Relaxed crystal structures

SrLa2Sc2O7 (I4/mmm), relaxed in PBE0:
{"group": "I4/mmm", "cell": {"a": 4.048, "c": 20.717}, "sites": [["Sr", "2a", 0, 0, 0], ["La", "4e", 0, 0, 0.1827], ["Sc", "4e", 0, 0, 0.4021], ["O", "2b", 0, 0, 0.5], ["O", "4e", 0, 0, 0.2925], ["O", "8g", 0, 0.5, 0.1077]]}

Sr3Hf2O7 (I4/mmm), relaxed in PBE0:
{"group": "I4/mmm", "cell": {"a": 4.11, "c": 20.879}, "sites": [["Sr", "2a", 0, 0, 0], ["Sr", "4e", 0, 0, 0.1867], ["Hf", "4e", 0, 0, 0.4002], ["O", "2b", 0, 0, 0.5], ["O", "4e", 0, 0, 0.3013], ["O", "8g", 0, 0.5, 0.098]]}

Ba2SrHf2O7 (I4/mmm), relaxed in PBE0:
{"group": "I4/mmm", "cell": {"a": 4.146, "c": 21.653}, "sites": [["Sr", "2a", 0, 0, 0], ["Ba", "4e", 0, 0, 0.1856], ["Hf", "4e", 0, 0, 0.4046], ["O", "2b", 0, 0, 0.5], ["O", "4e", 0, 0, 0.308], ["O", "8g", 0, 0.5, 0.0934]]}

SrLa2Al2O7 (I4/mmm), relaxed in PBE0:
{"group": "I4/mmm", "cell": {"a": 3.744, "c": 20.522}, "sites": [["Sr", "2a", 0, 0, 0], ["La", "4e", 0, 0, 0.18], ["Al", "4e", 0, 0, 0.4105], ["O", "2b", 0, 0, 0.5], ["O", "4e", 0, 0, 0.2989], ["O", "8g", 0, 0.5, 0.0994]]}

SrLa2Ga2O7 (I4/mmm), relaxed in PBE0:
{"group": "I4/mmm", "cell": {"a": 3.841, "c": 20.708}, "sites": [["Sr", "2a", 0, 0, 0], ["La", "4e", 0, 0, 0.1813], ["Ga", "4e", 0, 0, 0.4075], ["O", "2b", 0, 0, 0.5], ["O", "4e", 0, 0, 0.296], ["O", "8g", 0, 0.5, 0.1025]]}

SrLu2Al2O7 (I4/mmm), relaxed in PBE0:
{"group": "I4/mmm", "cell": {"a": 3.681, "c": 19.179}, "sites": [["Sr", "2a", 0, 0, 0], ["Lu", "4e", 0, 0, 0.182], ["Al", "4e", 0, 0, 0.4017], ["O", "2b", 0, 0, 0.5], ["O", "4e", 0, 0, 0.2939], ["O", "8g", 0, 0.5, 0.1076]]}

Rb2SrTa2O7 (I4/mmm), relaxed in PBE0:
{"group": "I4/mmm", "cell": {"a": 3.995, "c": 22.687}, "sites": [["Sr", "2a", 0, 0, 0], ["Rb", "4e", 0, 0, 0.1924], ["Ta", "4e", 0, 0, 0.4079], ["O", "2b", 0, 0, 0.5], ["O", "4e", 0, 0, 0.3264], ["O", "8g", 0, 0.5, 0.0836]]}

SrLa2Ga2O7 (I4mm), relaxed in PBE0:
{"group": "I4mm", "cell": {"a": 3.862, "c": 20.237}, "sites": [["La", "2a", 0, 0, 0], ["La", "2a", 0, 0, 0.1881], ["Sr", "2a", 0, 0, 0.823], ["Ga", "2a", 0, 0, 0.4046], ["Ga", "2a", 0, 0, 0.6014], ["O", "2a", 0, 0, 0.5061], ["O", "2a", 0, 0, 0.3046], ["O", "2a", 0, 0, 0.7031], ["O", "4b", 0, 0.5, 0.1042], ["O", "4b", 0, 0.5, 0.9127]]}

SrLa2Ga2O7 (I4/mmm), relaxed in PBE0:
{"group": "I4/mmm", "cell": {"a": 3.916, "c": 21.158}, "sites": [["Sr", "2a", 0, 0, 0], ["La", "4e", 0, 0, 0.1885], ["Ga", "4e", 0, 0, 0.4128], ["O", "2b", 0, 0, 0.5], ["O", "4d", 0, 0.5, 0.25], ["O", "8g", 0, 0.5, 0.1017]]}
